Relaxed structures from a DFT study of the Σ3 (55-7)/(-1-13)[1-10] asymmetric tilt grain boundary in diamond-cubic Si

They can include metastable forms and reference structures, such as a clean host or a free molecule. Learned potentials proposed many of the starting structures, and made any amorphous part.

One form of the boundary (Si244), relaxed in r2SCAN:
244
Lattice="7.6993 0 -0.0007 -1.9248 19.1518 -0.0085 3.8381 -8.3953 34.1281" pbc="T T T"
Si 2.887 2.791 0.092
Si 6.737 2.786 0.079
Si 2.891 0.472 0.504
Si 6.732 0.467 0.491
Si 0.947 6.131 0.706
Si 4.83 6.125 0.713
Si 0.955 3.787 1
Si 4.818 3.779 1.006
Si 2.887 9.387 1.174
Si 6.736 9.391 1.179
Si 2.888 7.083 1.633
Si 0.954 12.64 1.613
Si 4.817 12.634 1.621
Si 6.738 7.102 1.721
Si 0.963 10.338 2.162
Si 4.809 10.331 2.17
Si -0.963 15.972 2.228
Si 2.885 15.977 2.218
Si -0.964 13.644 2.519
Si 2.884 13.649 2.504
Si 2.889 0.086 2.838
Si 6.732 0.081 2.827
Si 0.96 16.901 3.215
Si 4.81 16.897 3.212
Si 0.952 3.404 3.305
Si 4.818 3.388 3.31
Si 0.955 1.091 3.753
Si 4.815 1.074 3.793
Si 2.891 6.703 3.949
Si 6.738 6.728 4.089
Si 2.89 4.362 4.215
Si 6.729 4.384 4.248
Si 0.97 9.959 4.53
Si 4.799 9.951 4.543
Si 2.879 13.279 4.801
Si 6.734 13.251 4.802
Si 1.024 7.647 5.051
Si 4.754 7.631 5.068
Si 2.883 11.009 5.404
Si 6.735 10.975 5.409
Si 0.944 16.491 5.542
Si 4.818 16.467 5.535
Si 4.817 14.126 5.848
Si 0.946 14.139 5.853
Si 0.934 0.688 6.076
Si 4.825 0.693 6.139
Si -0.982 17.523 6.402
Si 2.893 17.502 6.4
Si 2.875 3.843 6.471
Si 6.723 4.019 6.534
Si 2.857 1.584 7.069
Si 6.752 1.703 7.075
Si 1.651 7.124 7.333
Si 4.128 7.082 7.355
Si 1.017 4.836 7.511
Si 4.733 4.764 7.579
Si 6.734 11.438 7.725
Si 2.885 11.538 7.702
Si 0.939 12.875 7.884
Si 4.829 12.876 7.885
Si 2.883 16.902 8.61
Si 0.957 -1.825 8.703
Si 1.065 8.442 9.249
Si 4.706 8.432 9.25
Si 2.834 2.08 9.389
Si 6.79 2.142 9.402
Si 6.734 9.717 9.384
Si 2.888 9.941 9.409
Si 0.992 3.585 9.515
Si 4.782 3.443 9.594
Si 0.902 16.35 9.607
Si 4.862 16.356 9.611
Si 0.947 14.02 9.936
Si 4.818 14.024 9.936
Si 4.118 7.093 11.143
Si 6.732 13.383 11.142
Si 2.882 13.47 11.144
Si 2.175 0.684 11.181
Si 7.422 0.708 11.187
Si 1.653 7.12 11.155
Si 6.733 11.017 11.445
Si 4.743 4.809 11.515
Si 1.012 4.853 11.502
Si 2.885 11.13 11.483
Si 2.841 -1.558 11.598
Si 6.758 -1.544 11.598
Si 6.739 4.303 12.709
Si 4.801 10.545 12.721
Si 0.967 10.555 12.723
Si 8.648 -2.238 12.822
Si 4.802 -2.1 12.794
Si 2.865 4.174 12.79
Si 6.795 1.947 13.133
Si 4.745 8.23 13.134
Si 2.818 1.856 13.154
Si 1.032 8.247 13.159
Si 6.729 14.585 13.187
Si 2.879 14.692 13.161
Si 4.811 1.316 14.312
Si 6.728 7.663 14.304
Si 0.97 14.071 14.404
Si 4.788 14.065 14.398
Si 8.65 1.342 14.472
Si 2.898 7.694 14.475
Si 8.644 -1.002 14.841
Si 2.878 5.365 14.822
Si 6.732 5.366 14.802
Si 0.962 11.739 14.77
Si 4.8 11.736 14.766
Si 4.813 -0.982 14.851
Si 0.956 4.785 16.044
Si 4.805 4.79 16.036
Si 2.883 11.157 16.006
Si 6.73 11.167 15.995
Si 2.877 -1.571 16.066
Si 6.73 -1.594 16.075
Si 2.88 -3.906 16.45
Si 6.729 -3.922 16.448
Si 4.783 2.464 16.402
Si 6.711 8.841 16.381
Si 8.673 2.477 16.509
Si 2.903 8.857 16.495
Si 6.707 1.884 17.629
Si 0.937 8.264 17.615
Si 2.898 1.9 17.744
Si 4.826 8.277 17.723
Si 6.729 14.647 17.675
Si 2.881 14.663 17.677
Si 2.879 12.335 18.049
Si 2.88 -0.426 18.129
Si 6.726 -0.416 18.119
Si 4.805 5.951 18.089
Si 8.653 5.956 18.081
Si 6.732 12.312 18.059
Si 2.877 5.375 19.323
Si 6.731 5.376 19.303
Si 0.966 11.743 19.283
Si 4.796 11.723 19.274
Si 4.809 -0.995 19.359
Si 8.647 -0.998 19.355
Si 6.711 3.047 19.65
Si 4.821 -3.324 19.727
Si 8.639 -3.33 19.721
Si 0.959 9.399 19.652
Si 2.882 3.078 19.821
Si 4.798 9.425 19.813
Si 2.881 -3.844 20.937
Si 6.73 -3.951 20.963
Si 4.865 2.511 20.99
Si 8.578 2.494 20.965
Si 2.814 8.794 20.992
Si 6.791 8.885 20.971
Si 6.745 6.567 21.334
Si 4.807 12.841 21.331
Si 0.962 12.979 21.303
Si 4.808 0.196 21.404
Si 8.642 0.186 21.401
Si 2.87 6.438 21.415
Si 2.851 12.285 22.527
Si 6.768 12.299 22.526
Si 6.724 -0.389 22.642
Si 4.867 5.932 22.609
Si 8.597 5.888 22.623
Si 2.876 -0.276 22.68
Si 2.188 10.033 22.938
Si 7.434 10.057 22.944
Si 6.727 -2.729 22.981
Si 2.878 -2.643 22.983
Si 5.491 3.648 22.981
Si 7.956 3.62 22.969
Si 4.792 -3.283 24.188
Si 8.662 -3.279 24.189
Si 4.747 -5.615 24.514
Si 8.708 -5.609 24.518
Si 4.828 7.298 24.531
Si 8.618 7.156 24.61
Si 6.721 0.8 24.716
Si 2.875 1.024 24.741
Si 2.82 8.599 24.723
Si 6.776 8.661 24.736
Si 4.903 2.309 24.875
Si 8.544 2.299 24.875
Si 8.652 12.566 25.422
Si 6.727 -6.161 25.514
Si 4.78 -2.135 26.24
Si 8.67 -2.134 26.241
Si 6.725 -0.797 26.423
Si 2.875 -0.697 26.4
Si 4.877 5.977 26.546
Si 8.592 5.905 26.613
Si 7.958 3.617 26.792
Si 5.482 3.658 26.77
Si 2.857 9.038 27.049
Si 6.752 9.157 27.056
Si 2.886 6.722 27.591
Si 6.717 -6.761 27.724
Si 10.591 -6.782 27.723
Si 6.734 6.898 27.653
Si 4.784 10.048 27.985
Si 8.675 10.053 28.049
Si 4.792 -3.385 28.277
Si 8.663 -3.398 28.272
Si 4.791 -5.726 28.589
Si 8.665 -5.75 28.583
Si 6.726 -0.268 28.721
Si 2.875 -0.234 28.716
Si 4.855 3.11 29.057
Si 8.585 3.094 29.074
Si 2.875 -2.51 29.323
Si 6.73 -2.538 29.324
Si 4.81 0.79 29.582
Si 8.639 0.782 29.595
Si 2.88 6.357 29.877
Si 6.72 6.379 29.91
Si 2.871 4.013 30.035
Si 6.719 4.038 30.176
Si 4.794 9.667 30.332
Si 8.654 9.65 30.371
Si 8.657 7.337 30.82
Si 4.791 7.353 30.815
Si 4.8 -6.156 30.913
Si 8.649 -6.16 30.909
Si 2.877 10.66 31.298
Si 6.721 10.655 31.286
Si 6.725 -2.908 31.621
Si 10.573 -2.903 31.606
Si 6.725 -5.236 31.907
Si 10.572 -5.231 31.897
Si 4.8 0.41 31.954
Si 8.647 0.403 31.963
Si 2.872 3.639 32.404
Si 4.792 -1.893 32.503
Si 8.655 -1.899 32.511
Si 6.721 3.658 32.492
Si 2.873 1.35 32.945
Si 6.723 1.354 32.951
Si 4.791 6.962 33.119
Si 8.654 6.954 33.124
Si 4.779 4.616 33.411
Si 8.663 4.61 33.419
Si 2.877 10.274 33.633
Si 6.718 10.269 33.621
Si 2.873 7.955 34.046
Si 6.722 7.95 34.033

One form of the boundary (Si248), relaxed in r2SCAN:
248
Lattice="7.6993 0 -0.0012 1.9248 19.1518 -0.0002 0.0103 -0.1851 34.3362" pbc="T T T"
Si 1.922 12.407 0.13
Si 5.777 12.392 0.132
Si 1.914 10.078 0.491
Si 5.786 10.065 0.471
Si 3.876 15.644 0.534
Si 7.673 15.641 0.54
Si 7.696 13.348 1.101
Si 3.854 13.352 1.09
Si 1.926 18.954 1.163
Si 5.775 18.965 1.178
Si 1.926 16.604 1.394
Si 5.775 16.63 1.528
Si 1.939 3.12 1.779
Si 5.763 3.118 1.784
Si 1.917 0.795 2.141
Si 5.785 0.792 2.144
Si 7.701 6.346 2.187
Si 3.85 6.362 2.181
Si 7.702 4.05 2.755
Si 3.851 4.075 2.765
Si 1.909 9.703 2.832
Si 5.794 9.698 2.817
Si 1.923 7.366 3.059
Si 5.779 7.362 3.059
Si 3.85 12.959 3.423
Si 7.704 12.955 3.439
Si 1.927 16.211 3.664
Si 3.857 10.628 3.805
Si 7.697 10.636 3.901
Si 5.776 16.23 3.856
Si 1.929 13.934 4.387
Si 5.776 13.931 4.384
Si 1.908 0.422 4.483
Si 5.798 0.421 4.486
Si 3.795 17.223 4.638
Si 7.759 17.22 4.642
Si 3.853 3.701 5.099
Si 7.707 3.666 5.113
Si 1.923 6.986 5.344
Si 5.788 6.97 5.342
Si 3.853 1.369 5.469
Si 7.705 1.34 5.6
Si 1.925 4.715 5.994
Si 5.786 4.704 5.991
Si 3.878 10.273 6.149
Si 7.686 10.28 6.298
Si 3.866 7.948 6.604
Si 7.694 7.943 6.643
Si 5.773 13.651 6.739
Si 1.941 13.491 6.754
Si 3.146 16.736 6.803
Si 8.408 16.724 6.807
Si 1.984 11.195 7.225
Si 5.729 11.307 7.243
Si 3.809 14.63 7.627
Si 7.753 14.607 7.629
Si 3.855 0.694 7.75
Si 7.702 0.75 8.007
Si 3.85 18.528 8.111
Si 7.707 18.52 8.113
Si 1.946 7.477 8.151
Si 5.764 7.458 8.151
Si 1.932 5.134 8.34
Si 5.775 5.12 8.336
Si 3.853 4.448 9.511
Si 7.703 4.507 9.535
Si 2.614 10.869 9.536
Si 5.089 10.871 9.537
Si 3.853 2.096 9.801
Si 7.703 2.179 9.921
Si 7.653 15.05 9.965
Si 3.897 15.07 9.959
Si 4.565 17.323 9.96
Si 6.994 17.313 9.962
Si 2.001 8.662 10.133
Si 5.705 8.66 10.121
Si 1.933 14.486 11.138
Si 1.951 1.64 11.165
Si 5.756 1.64 11.166
Si 7.701 8.089 11.244
Si 5.766 14.339 11.187
Si 3.855 7.921 11.333
Si 5.72 12.035 11.532
Si 1.978 12.13 11.474
Si 3.856 5.597 11.614
Si 7.7 5.724 11.581
Si 3.915 18.534 11.814
Si 7.641 18.531 11.814
Si 7.719 11.494 12.703
Si 1.912 5.123 12.849
Si 3.827 11.514 12.838
Si 5.794 5.124 12.861
Si 1.929 17.877 12.868
Si 5.777 17.943 13.088
Si 1.929 2.804 13.233
Si 5.777 2.804 13.235
Si 1.928 15.558 13.247
Si 3.841 9.188 13.307
Si 7.711 9.209 13.292
Si 5.775 15.57 13.252
Si 3.853 2.241 14.496
Si 7.703 2.209 14.466
Si 1.923 8.614 14.524
Si 5.78 8.631 14.515
Si 3.853 14.985 14.491
Si 7.7 14.984 14.482
Si 7.703 12.651 14.811
Si 1.927 6.291 14.909
Si 5.778 6.305 14.92
Si 3.848 12.662 14.9
Si 1.928 19.046 14.895
Si 3.853 -0.053 15.071
Si 1.909 12.093 16.111
Si 5.793 12.083 16.104
Si 3.846 5.728 16.162
Si 7.709 5.716 16.154
Si 3.811 18.478 16.166
Si 7.744 18.471 16.163
Si 7.702 3.389 16.529
Si 3.852 3.405 16.551
Si 1.923 9.779 16.556
Si 5.781 9.772 16.56
Si 7.707 16.143 16.553
Si 3.847 16.151 16.557
Si 1.922 2.824 17.783
Si 5.782 2.816 17.779
Si 3.848 9.195 17.776
Si 7.706 9.188 17.78
Si 1.927 15.578 17.807
Si 5.777 15.562 17.785
Si 1.885 0.496 18.173
Si 5.818 0.489 18.17
Si 3.836 6.884 18.232
Si 7.72 6.874 18.225
Si 5.783 13.239 18.174
Si 1.92 13.251 18.182
Si 5.776 19.02 19.265
Si 7.701 -0.079 19.442
Si 5.781 6.305 19.436
Si 3.851 12.662 19.416
Si 7.702 12.676 19.428
Si 1.926 6.316 19.525
Si 5.776 3.982 19.845
Si 3.849 10.336 19.821
Si 7.706 10.353 19.813
Si 5.776 16.726 19.84
Si 1.929 3.983 19.855
Si 1.926 16.758 19.87
Si 1.918 9.758 21.045
Si 5.788 9.779 21.029
Si 3.854 3.397 21.084
Si 7.701 3.409 21.089
Si 3.852 16.163 21.101
Si 7.7 16.163 21.104
Si 3.852 1.024 21.248
Si 7.7 1.09 21.469
Si 5.802 7.453 21.499
Si 3.835 13.843 21.475
Si 7.717 13.844 21.487
Si 1.91 7.473 21.633
Si 1.988 0.436 22.522
Si 5.714 0.433 22.522
Si 5.773 13.37 22.722
Si 3.909 6.932 22.804
Si 1.929 13.243 22.755
Si 7.651 6.836 22.862
Si 5.774 11.046 23.003
Si 3.863 4.628 23.149
Si 1.928 10.878 23.093
Si 7.696 4.481 23.198
Si 3.873 17.327 23.17
Si 7.678 17.327 23.171
Si 3.924 10.307 24.215
Si 7.628 10.305 24.203
Si 5.064 1.643 24.376
Si 2.635 1.654 24.374
Si 1.976 3.917 24.372
Si 5.732 3.897 24.377
Si 1.926 16.788 24.415
Si 5.776 16.871 24.535
Si 4.54 8.096 24.799
Si 7.015 8.098 24.8
Si 1.926 14.46 24.801
Si 5.776 14.519 24.825
Si 3.854 13.847 26
Si 7.697 13.833 25.997
Si 1.922 0.447 26.224
Si 5.779 0.439 26.226
Si 3.865 11.509 26.185
Si 7.683 11.49 26.185
Si 1.927 18.217 26.329
Si 5.774 18.273 26.586
Si 5.82 4.337 26.709
Si 1.876 4.36 26.707
Si 3.9 7.66 27.094
Si 7.645 7.772 27.111
Si 1.221 2.243 27.529
Si 6.483 2.231 27.533
Si 3.856 5.316 27.597
Si 7.688 5.476 27.582
Si 1.935 11.024 27.693
Si 5.763 11.019 27.733
Si 1.943 8.687 28.038
Si 5.751 8.694 28.187
Si 3.843 14.263 28.345
Si 7.704 14.252 28.343
Si 1.924 17.627 28.736
Si 5.776 17.598 28.867
Si 3.841 11.996 28.994
Si 7.706 11.981 28.992
Si 1.922 15.301 29.223
Si 5.776 15.266 29.237
Si 1.87 1.747 29.694
Si 5.834 1.744 29.698
Si 7.7 5.033 29.949
Si 3.831 18.546 29.85
Si 7.721 18.545 29.853
Si 3.853 5.036 29.953
Si 1.932 8.331 30.435
Si 3.853 2.737 30.48
Si 5.772 8.339 30.531
Si 7.702 2.756 30.672
Si 1.925 6.012 30.897
Si 5.779 6.008 30.913
Si 3.85 11.605 31.278
Si 7.706 11.601 31.277
Si 3.835 9.269 31.519
Si 7.72 9.264 31.504
Si 1.927 14.917 31.581
Si 5.778 14.892 31.572
Si 1.928 12.621 32.149
Si 5.779 12.605 32.155
Si 3.844 18.175 32.192
Si 7.712 18.172 32.195
Si 3.866 15.849 32.552
Si 7.69 15.847 32.557
Si 3.854 2.337 32.809
Si 7.703 2.363 32.942
Si 3.854 0.002 33.159
Si 7.703 0.013 33.174
Si 1.933 5.619 33.235
Si 5.775 5.615 33.246
Si 1.956 3.326 33.796
Si 5.753 3.323 33.802
Si 7.715 8.889 33.845
Si 3.843 8.902 33.865
Si 3.852 6.575 34.204
Si 7.707 6.56 34.207

One form of the boundary (Si248), relaxed in r2SCAN:
248
Lattice="7.6993 0 0.0004 -1.9248 19.1518 -0.0037 -3.426 -9.0578 34.3664" pbc="T T T"
Si 2.849 2.776 0.013
Si 6.7 2.787 0.02
Si 2.882 0.465 0.488
Si 6.733 0.472 0.488
Si 0.96 6.124 0.669
Si 4.774 6.122 0.668
Si 0.929 3.775 0.941
Si 4.766 3.773 0.942
Si -0.955 9.393 1.167
Si 2.895 9.397 1.173
Si 6.719 7.09 1.585
Si 2.871 7.109 1.674
Si 0.997 12.644 1.66
Si 4.828 12.644 1.658
Si 0.974 10.336 2.166
Si 4.827 10.337 2.164
Si -0.919 15.973 2.302
Si 2.932 15.982 2.305
Si -0.935 13.638 2.563
Si 2.916 13.651 2.578
Si 2.86 0.061 2.814
Si 6.709 0.067 2.815
Si 0.911 3.386 3.246
Si 4.749 3.384 3.249
Si 1.006 16.891 3.315
Si 4.859 16.897 3.315
Si 0.924 1.065 3.724
Si 4.769 1.063 3.73
Si -0.983 6.726 3.895
Si 2.869 6.744 4.031
Si 2.824 4.41 4.145
Si 6.676 4.395 4.116
Si 0.982 9.951 4.529
Si 4.855 9.955 4.525
Si -0.924 13.246 4.862
Si 2.931 13.257 4.868
Si 0.892 7.637 5.022
Si 4.853 7.645 5.022
Si -0.922 10.965 5.445
Si 2.929 10.965 5.405
Si 1.037 16.467 5.669
Si 4.892 16.492 5.672
Si 1 14.098 5.931
Si 4.864 14.112 5.936
Si 0.911 0.669 6.04
Si 4.721 0.657 6.046
Si -1.097 3.91 6.362
Si 2.766 4.089 6.421
Si 1.06 -1.634 6.572
Si 4.885 -1.646 6.575
Si 6.64 1.658 6.868
Si 2.793 1.776 6.856
Si 0.251 7.107 7.301
Si 5.463 7.117 7.307
Si 0.752 4.817 7.469
Si 4.736 4.852 7.47
Si 2.979 11.42 7.715
Si -0.871 11.347 7.785
Si 1.045 12.771 7.939
Si 4.925 12.775 7.941
Si 1.283 -1.83 8.919
Si 5.13 -1.84 8.922
Si 6.278 2.138 9.12
Si 2.424 2.164 9.108
Si 1.035 8.282 9.263
Si 4.887 8.318 9.286
Si 2.964 9.701 9.318
Si 4.447 3.528 9.443
Si 0.574 3.524 9.457
Si -0.87 9.689 9.536
Si -2.571 16.248 9.783
Si 1.272 16.243 9.781
Si 1.18 13.899 10.003
Si 5.036 13.901 10.008
Si 5.329 0.237 10.129
Si 1.482 0.253 10.121
Si 1.747 6.891 11.138
Si 4.242 6.907 11.154
Si -0.742 13.248 11.225
Si 3.105 13.228 11.2
Si -0.477 0.203 11.477
Si 3.368 0.187 11.468
Si 1.075 4.605 11.51
Si 4.822 4.608 11.511
Si 3.052 10.861 11.461
Si -0.789 10.901 11.568
Si -0.58 -2.054 11.959
Si 3.266 -2.065 11.954
Si -0.862 4.022 12.745
Si 2.986 3.901 12.797
Si 1.157 10.302 12.768
Si 4.96 10.304 12.761
Si 1.324 -2.616 13.122
Si 5.172 -2.624 13.112
Si 1.183 7.98 13.182
Si 4.904 7.985 13.175
Si 3.15 1.596 13.315
Si -0.703 1.672 13.289
Si -0.701 14.23 13.368
Si 3.148 14.216 13.352
Si -0.805 7.367 14.348
Si 1.216 1.034 14.545
Si 5.076 1.029 14.544
Si 3.048 7.404 14.507
Si -2.64 13.667 14.566
Si 1.216 13.673 14.57
Si -0.803 5.069 14.867
Si 3.049 5.069 14.872
Si -2.696 11.354 14.872
Si 1.176 11.356 14.876
Si 1.209 -1.294 15.045
Si 5.069 -1.302 15.04
Si 1.146 4.495 16.131
Si 4.991 4.494 16.131
Si -0.766 10.774 16.071
Si 3.085 10.782 16.102
Si -0.716 -1.898 16.252
Si 3.132 -1.872 16.261
Si -0.781 8.463 16.474
Si -0.747 -4.245 16.573
Si 3.102 -4.229 16.575
Si 1.224 2.189 16.598
Si 5.039 2.187 16.597
Si 3.069 8.484 16.581
Si -0.718 1.604 17.784
Si -2.688 7.901 17.768
Si 1.126 7.898 17.767
Si -0.752 14.317 17.79
Si 3.097 14.332 17.791
Si 3.132 1.625 17.891
Si -0.782 11.959 18.104
Si 3.067 11.985 18.113
Si -2.64 5.594 18.234
Si 1.205 5.593 18.234
Si -0.735 -0.695 18.263
Si 3.116 -0.687 18.294
Si -2.718 11.39 19.325
Si 1.142 11.381 19.32
Si 1.174 -1.269 19.489
Si 5.046 -1.266 19.493
Si -0.699 5.019 19.493
Si 3.153 5.019 19.498
Si 1.134 -3.585 19.795
Si 4.991 -3.579 19.799
Si -2.725 9.059 19.821
Si 1.135 9.054 19.82
Si -0.698 2.683 19.858
Si 3.156 2.72 20.017
Si -0.798 -4.129 21.013
Si 3.052 -4.142 20.996
Si 3.053 8.415 21.076
Si -0.799 8.491 21.05
Si -2.554 2.103 21.19
Si 1.167 2.108 21.183
Si 1.027 12.703 21.243
Si -2.822 12.712 21.253
Si -2.61 -0.217 21.604
Si 1.194 -0.214 21.597
Si 3.212 6.065 21.619
Si -0.635 6.187 21.568
Si 2.93 12.141 22.406
Si -0.915 12.153 22.411
Si 3.14 -0.814 22.796
Si -0.702 -0.773 22.904
Si -2.471 5.479 22.854
Si 1.275 5.482 22.855
Si -1.018 9.9 22.897
Si 2.828 9.885 22.888
Si 3.093 -3.161 23.14
Si -0.754 -3.141 23.165
Si -1.892 3.18 23.211
Si 0.604 3.197 23.227
Si 0.869 9.834 24.244
Si -2.979 9.85 24.236
Si -2.686 -3.814 24.357
Si 1.17 -3.812 24.362
Si 1.078 -6.156 24.584
Si 4.921 -6.161 24.582
Si 3.22 0.399 24.829
Si -2.097 6.559 24.922
Si 1.776 6.564 24.908
Si -0.613 0.386 25.047
Si -2.537 1.769 25.079
Si 1.315 1.805 25.101
Si -3.927 7.95 25.245
Si -0.074 7.923 25.257
Si -2.78 11.928 25.443
Si 1.067 11.918 25.446
Si -2.575 -2.688 26.424
Si 1.305 -2.684 26.426
Si 3.222 -1.259 26.58
Si -0.628 -1.332 26.65
Si -2.385 5.235 26.895
Si 1.598 5.271 26.896
Si -3.113 2.971 27.058
Si 2.099 2.981 27.064
Si -0.442 8.312 27.509
Si -4.289 8.429 27.496
Si -2.535 11.733 27.79
Si 1.29 11.722 27.793
Si -0.416 5.999 27.944
Si 3.447 6.178 28.003
Si -2.371 9.43 28.319
Si 1.439 9.419 28.325
Si -2.514 -4.024 28.429
Si 1.35 -4.01 28.434
Si -2.541 -6.405 28.692
Si 1.313 -6.379 28.695
Si 3.273 -0.877 28.92
Si -0.579 -0.877 28.959
Si -2.502 2.442 29.343
Si 1.458 2.45 29.343
Si -0.58 -3.169 29.497
Si 3.274 -3.158 29.502
Si -2.505 0.133 29.84
Si 1.368 0.136 29.835
Si -4.325 5.693 30.248
Si -0.474 5.678 30.22
Si -0.518 3.344 30.334
Si 3.333 3.361 30.47
Si -2.418 9.025 30.635
Si 1.426 9.022 30.641
Si 1.344 -6.804 31.05
Si -2.509 -6.81 31.05
Si -2.398 6.703 31.116
Si 1.439 6.701 31.118
Si -4.359 10.021 31.55
Si -0.509 10.027 31.551
Si -0.566 -3.563 31.787
Si 3.285 -3.551 31.802
Si -0.581 -5.894 32.06
Si 3.27 -5.886 32.063
Si -2.477 -0.25 32.201
Si 1.376 -0.248 32.199
Si -2.478 -2.557 32.707
Si 1.353 -2.557 32.704
Si -0.52 2.979 32.691
Si -4.369 2.998 32.78
Si -0.544 0.691 33.191
Si 3.306 0.694 33.198
Si -2.416 6.315 33.423
Si 1.421 6.312 33.424
Si -2.424 3.965 33.697
Si 1.39 3.964 33.696
Si -4.383 9.615 33.877
Si -0.531 9.622 33.877
Si -4.35 7.301 34.345
Si -0.499 7.311 34.351

One form of the boundary (Si122), relaxed in r2SCAN:
122
Lattice="3.8497 0 0 -1.9248 19.1518 -0.0043 0.3218 -5.651 33.8007" pbc="T T T"
Si 0.969 8.41 0.161
Si -0.986 14.037 0.454
Si -0.968 11.725 0.74
Si 0.951 17.292 1.039
Si 0.962 1.447 1.318
Si 0.936 14.943 1.508
Si 2.912 4.75 1.887
Si -0.974 18.292 1.965
Si 2.887 2.444 2.23
Si 0.986 8.003 2.443
Si 0.99 5.704 2.889
Si -0.954 11.305 2.997
Si 2.914 8.998 3.306
Si 0.922 14.492 3.914
Si 0.971 12.042 4.13
Si -0.991 17.938 4.34
Si 2.872 2.187 4.536
Si -1.014 15.557 4.853
Si 2.857 -0.113 5.179
Si 0.998 5.538 5.275
Si 0.947 3.141 5.561
Si -0.905 8.997 5.62
Si 1.028 10.373 5.952
Si 2.935 6.647 6.177
Si -1.078 15.044 7.214
Si 2.806 0.53 7.438
Si 0.898 1.893 7.59
Si 0.845 13.846 7.925
Si 1.104 11.5 7.993
Si 3.001 6.44 8.538
Si -1.144 16.739 8.912
Si 2.734 -1.09 9.107
Si -0.781 10.841 9.191
Si 1.074 5.338 9.387
Si 1.015 2.987 9.668
Si -0.801 8.553 9.776
Si 0.542 14.084 10.265
Si -1.33 15.321 10.777
Si 2.943 2.308 10.887
Si 1.136 8.378 11.119
Si -0.39 12.092 11.187
Si 2.91 -0.039 11.256
Si 1.103 6.119 11.576
Si 0.998 -0.633 12.527
Si 1.477 11.838 12.552
Si 3.029 5.535 12.736
Si -0.929 16.197 12.927
Si 2.984 3.237 13.047
Si 1.304 9.577 13.109
Si 1.034 15.523 14.145
Si 1.061 2.665 14.261
Si -0.647 9.006 14.314
Si 1.197 13.176 14.511
Si 1.042 0.371 14.67
Si -0.75 6.702 14.741
Si -0.733 12.607 15.785
Si 2.972 -0.229 15.907
Si 1.161 6.115 15.926
Si 3.034 -2.551 16.271
Si 1.095 3.795 16.314
Si -0.764 10.289 16.27
Si 3.011 3.204 17.53
Si 1.152 9.698 17.485
Si -0.787 16.044 17.529
Si 1.086 7.378 17.873
Si -0.725 13.722 17.893
Si 2.98 0.887 18.014
Si 2.997 6.792 19.058
Si 1.205 13.122 19.129
Si 1.05 0.318 19.288
Si 2.894 4.488 19.485
Si 1.186 10.828 19.538
Si 1.213 -2.03 19.655
Si 0.943 3.916 20.69
Si -0.737 10.256 20.752
Si 3.176 -2.704 20.872
Si -0.782 7.958 21.063
Si 0.77 1.656 21.248
Si 1.249 14.127 21.272
Si 1.144 7.374 22.224
Si -0.663 13.533 22.543
Si 2.637 1.401 22.612
Si 1.111 5.116 22.681
Si -0.696 11.185 22.912
Si 3.577 -1.828 23.022
Si 1.705 -0.59 23.535
Si 3.048 4.94 24.024
Si 1.232 10.506 24.132
Si 1.173 8.155 24.412
Si 3.028 2.653 24.608
Si -0.487 14.583 24.693
Si 3.391 -3.246 24.888
Si -0.754 7.053 25.261
Si 1.142 1.993 25.807
Si 1.402 -0.352 25.875
Si 1.349 11.6 26.209
Si -0.559 12.964 26.361
Si 3.325 -1.551 26.585
Si -0.688 6.846 27.622
Si 1.219 3.12 27.847
Si 3.152 4.496 28.179
Si 1.3 10.352 28.239
Si 1.249 7.955 28.524
Si -0.61 13.606 28.621
Si 3.261 -2.064 28.947
Si -0.625 11.307 29.264
Si 3.238 -4.445 29.459
Si 1.276 1.452 29.67
Si 1.325 -0.999 29.886
Si -0.667 4.496 30.493
Si 3.201 2.188 30.802
Si 1.257 7.789 30.91
Si 1.261 5.49 31.357
Si -0.64 11.049 31.569
Si 3.221 -4.799 31.835
Si -0.665 8.743 31.912
Si 1.311 -1.45 32.291
Si 1.285 12.046 32.481
Si 1.296 -3.799 32.76
Si 3.215 1.768 33.06
Si 3.233 -0.544 33.345
Si 1.277 5.083 33.638
